Relaxed point defects in HfZr3C2 (P-3m1)

Each is one defect in a periodic cell, named by the atoms that it adds and removes. Nearby atoms may have rearranged, and its site needn't be the most stable one. Unless it was free, the lattice is the bulk crystal's, which may come from another functional.

One interstitial H atom (C12HHf6Zr18, net moment 1.2 μB), relaxed in r2SCAN with the lattice free:
37
Lattice="-6.6249 -0.011 -5.4267 3.3102 5.7269 -5.4121 -0.0042 -0.0338 -16.2749" pbc="T T T"
Zr -1.642 4.75 -22.981
C -4.951 2.834 -21.707
Hf 0.017 3.794 -20.481
Zr -4.959 0.925 -20.427
Zr -3.296 3.791 -20.42
Zr 0.02 1.89 -17.566
Zr -1.641 4.754 -17.559
Zr 1.674 4.757 -17.552
Hf -3.286 1.889 -17.508
C -6.608 -0.023 -16.297
C -3.28 -0.028 -16.293
C -4.948 2.842 -16.29
C -1.635 2.846 -16.283
Zr -4.957 0.933 -15.013
Zr -1.624 0.937 -15.002
Zr -3.291 3.802 -14.999
Hf 0.02 3.789 -15.047
Zr 0.021 1.9 -12.177
Hf -3.293 1.903 -12.087
Zr -1.636 4.777 -12.128
Zr 1.678 4.77 -12.132
C -6.601 -0.009 -10.868
C -3.302 -0.02 -10.869
C -4.95 2.858 -10.858
C -1.634 2.855 -10.865
Zr -4.946 0.939 -9.587
Zr -1.629 0.945 -9.587
Zr -3.291 3.815 -9.572
Hf 0.021 3.804 -9.633
H 0.02 1.936 -8.783
Hf -3.294 1.924 -6.663
Zr 0.024 1.912 -6.729
Zr 1.689 4.787 -6.707
C -6.599 0.003 -5.437
C -3.29 0.014 -5.444
C -1.632 2.865 -5.431
Zr -1.635 0.95 -4.16

O in place of one C atom (C23Hf12OZr36), relaxed in r2SCAN:
72
Lattice="0 0 -10.8415 0 -11.467 0 -9.9307 5.7335 0" pbc="T T T"
Zr -3.308 -7.652 -9.56
Hf 0 -7.659 -9.609
Zr -4.973 -4.776 -9.56
Zr -1.649 -4.772 -9.56
Zr -6.622 -1.919 -9.56
Hf -3.298 -1.904 -9.609
Zr -8.281 0.961 -9.56
Zr -4.958 0.958 -9.56
Hf -6.633 3.83 -9.609
Zr -8.272 -4.776 -9.541
Zr 0 -1.915 -9.541
Zr -1.658 0.957 -9.541
Zr 0 -9.56 -6.717
Zr -4.964 -6.69 -6.7
Zr -1.655 -6.687 -6.7
Hf -6.626 -3.826 -6.656
Zr -3.312 -3.823 -6.7
Hf 0 -3.815 -6.656
Zr -8.276 -0.954 -6.7
Zr -4.967 -0.957 -6.7
Zr -1.651 -0.953 -6.717
Zr -6.619 1.911 -6.7
Hf -3.304 1.908 -6.656
Zr -8.279 4.78 -6.717
C -1.656 -8.6 -5.421
C -6.62 -5.734 -5.421
C -3.31 -5.734 -5.421
C 0 -5.734 -5.421
C -8.275 -2.866 -5.421
C -4.965 -2.867 -5.421
C -1.656 -2.867 -5.421
C -6.62 0 -5.421
C -3.311 0 -5.421
C 0 0 -5.421
C -8.275 2.866 -5.421
C -4.965 2.867 -5.421
Hf 0 -7.652 -4.185
Hf -3.304 -1.908 -4.185
Hf -6.626 3.826 -4.185
Zr -3.312 -7.644 -4.141
Zr -8.279 -4.78 -4.124
Zr -4.964 -4.777 -4.141
Zr -1.655 -4.78 -4.141
Zr -6.619 -1.911 -4.141
Zr 0 -1.907 -4.124
Zr -8.276 0.954 -4.141
Zr -4.967 0.957 -4.141
Zr -1.651 0.953 -4.124
Zr 0 -9.552 -1.3
Zr -4.973 -6.691 -1.281
Zr -1.649 -6.695 -1.281
Zr -3.308 -3.815 -1.281
Zr -8.281 -0.961 -1.281
Zr -4.958 -0.958 -1.281
Zr -1.658 -0.957 -1.3
Zr -6.622 1.919 -1.281
Zr -8.272 4.776 -1.3
Hf -6.633 -3.83 -1.232
Hf 0 -3.808 -1.232
Hf -3.298 1.904 -1.232
C -1.649 -8.612 0
C -6.634 -5.734 0
C -3.31 -5.734 0
C 0 -5.734 0
C -8.282 -2.878 0
C -4.965 -2.867 0
C -1.649 -2.855 0
C -6.62 0 0
C -3.297 0 0
O 0 0 0
C -8.282 2.878 0
C -4.965 2.867 0

N in place of one C atom (C23Hf12NZr36), relaxed in r2SCAN:
72
Lattice="0 0 -10.8415 0 -11.467 0 -9.9307 5.7335 0" pbc="T T T"
Hf 0 -7.661 -9.611
Zr -3.309 -7.647 -9.562
Zr -8.297 -4.79 -9.561
Zr -4.968 -4.778 -9.562
Zr -1.654 -4.775 -9.562
Zr -6.622 -1.914 -9.562
Hf -3.296 -1.903 -9.611
Zr 0 -1.886 -9.561
Zr -1.634 0.943 -9.561
Zr -8.277 0.958 -9.562
Zr -4.963 0.955 -9.562
Hf -6.635 3.831 -9.611
Zr 0 -9.559 -6.713
Zr -4.962 -6.689 -6.702
Zr -1.657 -6.687 -6.702
Zr -3.312 -3.825 -6.702
Zr -8.274 -0.953 -6.702
Zr -4.969 -0.955 -6.702
Zr -1.652 -0.954 -6.713
Zr -6.619 1.908 -6.702
Zr -8.279 4.78 -6.713
Hf -6.624 -3.824 -6.649
Hf 0 -3.819 -6.649
Hf -3.307 1.909 -6.649
C -1.657 -8.597 -5.421
C -6.616 -5.734 -5.421
C -3.31 -5.734 -5.421
C 0 -5.734 -5.421
C -8.274 -2.863 -5.421
C -4.965 -2.867 -5.421
C -1.657 -2.87 -5.421
C -6.62 0 -5.421
C -3.314 0 -5.421
C 0 0 -5.421
C -8.274 2.863 -5.421
C -4.965 2.867 -5.421
Hf 0 -7.648 -4.192
Hf -3.307 -1.909 -4.192
Hf -6.624 3.824 -4.192
Zr -3.312 -7.642 -4.14
Zr -8.279 -4.78 -4.128
Zr -4.962 -4.778 -4.14
Zr -1.657 -4.781 -4.14
Zr -6.619 -1.908 -4.14
Zr 0 -1.908 -4.128
Zr -8.274 0.953 -4.14
Zr -4.969 0.955 -4.14
Zr -1.652 0.954 -4.128
Zr 0 -9.581 -1.281
Zr -4.968 -6.689 -1.28
Zr -1.654 -6.692 -1.28
Zr -3.309 -3.82 -1.28
Zr -8.277 -0.958 -1.28
Zr -4.963 -0.955 -1.28
Zr -1.634 -0.943 -1.281
Zr -6.622 1.914 -1.28
Zr -8.297 4.79 -1.281
Hf -6.635 -3.831 -1.231
Hf 0 -3.806 -1.231
Hf -3.296 1.903 -1.231
C -1.652 -8.607 0
C -6.628 -5.734 0
C -3.31 -5.734 0
C 0 -5.734 0
C -8.279 -2.873 0
C -4.965 -2.867 0
C -1.652 -2.86 0
C -6.62 0 0
C -3.303 0 0
N 0 0 0
C -8.279 2.873 0
C -4.965 2.867 0

P in place of one C atom (C23Hf12PZr36), relaxed in r2SCAN:
72
Lattice="0 0 -10.8415 0 -11.467 0 -9.9307 5.7335 0" pbc="T T T"
Zr -3.326 -7.638 -9.557
Hf 0 -7.648 -9.613
Zr -4.952 -4.767 -9.557
Zr -1.653 -4.795 -9.557
Zr -6.604 -1.905 -9.557
Hf -3.307 -1.91 -9.613
Zr -8.278 0.938 -9.557
Zr -4.979 0.966 -9.557
Hf -6.623 3.824 -9.613
Zr -8.148 -4.704 -9.471
Zr 0 -2.059 -9.471
Zr -1.783 1.03 -9.471
Zr 0 -9.555 -6.703
Zr -4.969 -6.686 -6.703
Zr -1.656 -6.694 -6.703
Hf -6.614 -3.818 -6.655
Zr -3.306 -3.821 -6.703
Hf 0 -3.83 -6.655
Zr -8.275 -0.96 -6.703
Zr -4.962 -0.952 -6.703
Zr -1.656 -0.956 -6.703
Zr -6.625 1.913 -6.703
Hf -3.317 1.915 -6.655
Zr -8.275 4.777 -6.703
C -1.656 -8.599 -5.421
C -6.619 -5.734 -5.421
C -3.31 -5.734 -5.421
C 0 -5.734 -5.421
C -8.275 -2.865 -5.421
C -4.965 -2.867 -5.421
C -1.656 -2.868 -5.421
C -6.62 0 -5.421
C -3.312 0 -5.421
C 0 0 -5.421
C -8.275 2.865 -5.421
C -4.965 2.867 -5.421
Hf 0 -7.637 -4.187
Hf -3.317 -1.915 -4.187
Hf -6.614 3.818 -4.187
Zr -3.306 -7.646 -4.138
Zr -8.275 -4.777 -4.139
Zr -4.969 -4.781 -4.138
Zr -1.656 -4.773 -4.138
Zr -6.625 -1.913 -4.138
Zr 0 -1.912 -4.139
Zr -8.275 0.96 -4.138
Zr -4.962 0.952 -4.138
Zr -1.656 0.956 -4.139
Zr 0 -9.408 -1.37
Zr -1.783 -1.03 -1.37
Zr -8.148 4.704 -1.37
Zr -4.952 -6.7 -1.284
Zr -1.653 -6.672 -1.284
Zr -3.326 -3.829 -1.284
Zr -4.979 -0.966 -1.284
Zr -8.278 -0.938 -1.284
Zr -6.604 1.905 -1.284
Hf -6.623 -3.824 -1.228
Hf 0 -3.819 -1.228
Hf -3.307 1.91 -1.228
C -1.666 -8.581 0
C -6.598 -5.734 0
C -3.31 -5.734 0
C 0 -5.734 0
C -4.965 -2.867 0
C -1.666 -2.886 0
C -8.264 -2.847 0
C -6.62 0 0
C -3.333 0 0
P 0 0 0
C -8.264 2.847 0
C -4.965 2.867 0

Se in place of one C atom (C23Hf12SeZr36), relaxed in r2SCAN:
72
Lattice="0 0 -10.8415 0 -11.467 0 -9.9307 5.7335 0" pbc="T T T"
Zr -3.331 -7.637 -9.556
Hf 0 -7.646 -9.611
Zr -4.949 -4.764 -9.556
Zr -1.651 -4.799 -9.556
Zr -6.6 -1.904 -9.556
Hf -3.309 -1.91 -9.611
Zr -8.279 0.934 -9.556
Zr -4.982 0.97 -9.556
Hf -6.622 3.823 -9.611
Zr -8.109 -4.682 -9.436
Zr 0 -2.103 -9.436
Zr -1.821 1.052 -9.436
Zr 0 -9.555 -6.706
Zr -4.971 -6.685 -6.704
Zr -1.656 -6.695 -6.704
Hf -6.612 -3.818 -6.656
Zr -3.304 -3.82 -6.704
Hf 0 -3.832 -6.656
Zr -8.275 -0.962 -6.704
Zr -4.96 -0.952 -6.704
Zr -1.656 -0.956 -6.706
Zr -6.626 1.914 -6.704
Hf -3.319 1.916 -6.656
Zr -8.275 4.778 -6.706
C -1.656 -8.6 -5.421
C -6.62 -5.734 -5.421
C -3.31 -5.734 -5.421
C 0 -5.734 -5.421
C -8.275 -2.866 -5.421
C -4.965 -2.867 -5.421
C -1.656 -2.868 -5.421
C -6.62 0 -5.421
C -3.311 0 -5.421
C 0 0 -5.421
C -8.275 2.866 -5.421
C -4.965 2.867 -5.421
Hf 0 -7.635 -4.185
Hf -3.319 -1.916 -4.185
Hf -6.612 3.818 -4.185
Zr -3.304 -7.647 -4.138
Zr -8.275 -4.778 -4.135
Zr -4.971 -4.782 -4.138
Zr -1.656 -4.772 -4.138
Zr -6.626 -1.914 -4.138
Zr 0 -1.912 -4.135
Zr -8.275 0.962 -4.138
Zr -4.96 0.952 -4.138
Zr -1.656 0.956 -4.135
Zr 0 -9.364 -1.405
Zr -1.821 -1.052 -1.405
Zr -8.109 4.682 -1.405
Zr -4.949 -6.703 -1.286
Zr -1.651 -6.668 -1.286
Zr -3.331 -3.83 -1.286
Zr -4.982 -0.97 -1.286
Zr -8.279 -0.934 -1.286
Zr -6.6 1.904 -1.286
Hf -6.622 -3.823 -1.231
Hf 0 -3.821 -1.231
Hf -3.309 1.91 -1.231
C -1.665 -8.584 0
C -6.601 -5.734 0
C -3.31 -5.734 0
C 0 -5.734 0
C -8.266 -2.85 0
C -4.965 -2.867 0
C -1.665 -2.883 0
C -6.62 0 0
C -3.329 0 0
Se 0 0 0
C -8.266 2.85 0
C -4.965 2.867 0

B in place of one C atom (BC23Hf12Zr36), relaxed in r2SCAN:
72
Lattice="0 0 -10.8415 0 -11.467 0 -9.9307 5.7335 0" pbc="T T T"
Zr -3.309 -7.643 -9.565
Hf -0.005 -7.641 -9.612
Zr -1.653 -4.778 -9.559
Zr -6.62 -1.907 -9.561
Hf -3.305 -1.908 -9.612
Zr -0.001 -1.909 -9.565
Zr -8.274 0.95 -9.56
Zr -4.967 0.95 -9.56
Zr -1.657 0.956 -9.559
Hf -6.62 3.767 -9.59
Zr -8.313 -4.755 -9.542
Zr -4.928 -4.755 -9.542
Zr -0.005 -9.555 -6.702
Zr -4.96 -6.69 -6.698
Zr -1.658 -6.687 -6.703
Zr -3.305 -3.822 -6.702
Zr -8.273 -0.957 -6.703
Zr -4.968 -0.957 -6.703
Zr -1.652 -0.953 -6.703
Zr -6.62 1.903 -6.703
Zr -8.281 4.777 -6.698
Hf -6.62 -3.816 -6.645
Hf 0 -3.822 -6.649
Hf -3.31 1.911 -6.649
C -4.965 -8.598 -5.422
C -1.655 -8.6 -5.421
C -9.928 -5.734 -5.421
C -6.62 -5.734 -5.421
C -3.313 -5.734 -5.421
C -8.276 -2.869 -5.42
C -4.965 -2.869 -5.42
C -1.655 -2.867 -5.421
C -9.929 0 -5.421
C -6.62 0 -5.421
C -3.312 0 -5.421
C -8.276 2.869 -5.422
Hf 0 -7.645 -4.192
Hf -3.31 -1.911 -4.192
Hf -6.62 3.816 -4.196
Zr -3.305 -7.645 -4.139
Zr -8.281 -4.777 -4.143
Zr -4.96 -4.777 -4.143
Zr -1.658 -4.78 -4.138
Zr -6.62 -1.903 -4.138
Zr -0.005 -1.912 -4.139
Zr -8.273 0.957 -4.139
Zr -4.968 0.957 -4.139
Zr -1.652 0.953 -4.138
Zr -0.001 -9.558 -1.276
Zr -4.928 -6.712 -1.3
Zr -1.653 -6.689 -1.283
Hf -6.62 -3.767 -1.251
Zr -3.309 -3.825 -1.276
Zr -8.274 -0.95 -1.282
Zr -4.967 -0.95 -1.282
Zr -1.657 -0.956 -1.283
Zr -6.62 1.907 -1.28
Zr -8.313 4.755 -1.3
Hf -0.005 -3.826 -1.229
Hf -3.305 1.908 -1.229
C -1.655 -8.6 0
B -6.62 -5.734 0
C -3.298 -5.734 0
C 0 -5.734 0
C -8.284 -2.853 0.001
C -4.957 -2.853 0.001
C -1.655 -2.867 0
C -6.62 0 0
C -3.311 0 0
C -0.012 0 0
C -8.284 2.853 -0.001
C -4.957 2.853 -0.001
